Relaxed point defects in Hg4TeSe2S (I-42m)

Each is one defect in a periodic cell, named by the atoms that it adds and removes. Nearby atoms may have rearranged, and its site needn't be the most stable one. Unless it was free, the lattice is the bulk crystal's, which may come from another functional.

One Hg vacancy (Hg23S6Se12Te6), relaxed in r2SCAN+rVV10:
47
Lattice="3.0911 -9.2734 -6.1604 3.0911 9.2734 -6.1604 12.3645 24.729 0" pbc="T T T"
Hg 13.964 16.914 -10.819
Hg 7.957 4.648 -10.535
Se 9.187 12.402 -9.351
Se 12.461 15.215 -9.367
Se 9.424 6.452 -9.292
Se 15.392 18.565 -9.273
Se 15.423 24.633 -9.085
Se 6.852 3.102 -8.62
Hg 10.797 16.851 -8.227
Hg 13.675 26.236 -7.766
Hg 7.62 7.595 -7.729
Hg 10.821 11.153 -7.731
Hg 13.754 19.996 -7.694
Hg 4.865 4.712 -7.627
Hg 13.951 13.639 -7.622
Hg 7.651 13.785 -7.638
Hg 4.913 -1.536 -7.505
Te 8.621 2.951 -6.749
S 6.239 0.197 -6.303
S 12.21 18.463 -6.283
Te 3.123 3.007 -6.198
Te 3.118 9.301 -6.164
Te 9.269 9.333 -6.196
Te 9.408 15.394 -6.168
S 12.28 24.677 -6.222
Te 3.119 -3.203 -6.08
S 6.087 6.372 -6.098
S 12.325 12.4 -6.101
S 6.195 12.39 -6.042
Hg 13.278 16.631 -4.966
Hg 7.742 17.259 -5.009
Hg 7.6 4.738 -4.829
Hg 13.891 23.387 -4.731
Hg 13.826 29.387 -4.721
Hg 4.743 1.188 -4.57
Hg 7.518 10.704 -4.526
Hg 10.825 13.693 -4.364
Hg 4.668 7.753 -4.343
Hg 11.237 19.647 -4.313
Se 3.035 6.099 -3.055
Se 9.165 18.641 -3.115
Se 12.487 21.597 -3.116
Se 2.985 0.046 -2.998
Se 9.104 12.321 -2.967
Se 6.039 9.375 -2.826
Hg 1.623 1.888 -1.501
Hg 7.521 14.01 -1.434
